Computed properties of Mg3BiClI2 (Pm)

This crystal was modelled from Cd3SbClI2 (Pm; itself a constructed crystal) by replacing Sb by Bi, then replacing Cd by Mg.

How was it computed?
Our DFT code relaxed the cell in r2SCAN, with our DFT code's soft PAW datasets, plane waves to 500 eV, Gaussian smearing of 0.02 eV. A copy was also relaxed with the hybrid HSE06 (our DFT code) and PBEsol (VASP).

Computing times, on virtual CPUs of a shared AMD EPYC server
Method | k-points | One run
r2SCAN (our DFT code) | 3×5×3 | 47 s on 1 CPU
PBEsol (VASP) | 3×5×3 | not given
LMBJ (VASP) | 3×5×3 | not given
r2SCAN+D4+SOC (our DFT code) | 3×5×3 | 93 s on 1 CPU
B1WC (VASP) | 2×4×2 | not given
HSE06 (our DFT code) | 2×4×2 | 80 s on 1 CPU
One run is the wall time to compute the 7-atom cell from scratch, at fixed geometry with those k-points, plus any analysis of its bands, orbitals and charges, which differs between methods. Semilocal runs correct the energies, forces and stresses of B1WC (VASP) and HSE06 (our DFT code) for a coarse k-mesh, and a single run's time leaves them out.

Spin-orbit coupling is left out of the properties listed below, though the crystal holds Bi and I. The formation energy's elemental references include the I2 molecule. The HSE06 k-mesh is coarse, which can put its gap about 0.1 eV off.

Where are the atoms?
The crystal is monoclinic (Pm). Its primitive cell in fractional coordinates:
a, b, c = 7.318, 4.631, 7.694 Å; α, β, γ = 90°, 90.28°, 90°
Cl 0.1864 0.5 0.0699
Mg 0.0296 0 0.0105
Mg 0.7254 0 0.5176
Mg 0.526 0.5 0.0423
Bi 0.6873 0 0.1605
I 0.0744 0 0.6529
I 0.5487 0.5 0.661

What does the calculation predict?
Band gap (eV): r2SCAN gives 1.08, HSE06 gives 1.26, PBEsol gives 0.58
Formation energy (eV/atom): r2SCAN gives −1.048, HSE06 gives −0.983, PBEsol gives −0.886
Volume per atom (Å³): r2SCAN gives 37.25, HSE06 gives 37.65, PBEsol gives 36.51
Bulk modulus (GPa): PBEsol gives 17
Harmonic-mean electron mass (m_e): r2SCAN gives 0.243, HSE06 gives 0.228, PBEsol gives 0.189
Harmonic-mean hole mass (m_e): r2SCAN gives 0.36, HSE06 gives 0.34, PBEsol gives 0.28

In r2SCAN the gap is direct; the valence edge is mainly Bi p; the conduction edge is mainly Mg s. LMBJ in the program VASP disagrees on the band gap, giving 1.70 eV. The machine-learned potential MACE-MPA-0 has no result, as it relaxes the parent to another structure.

What is known of its stability?
At 0 K, r2SCAN finds no imaginary vibration at the zone centre.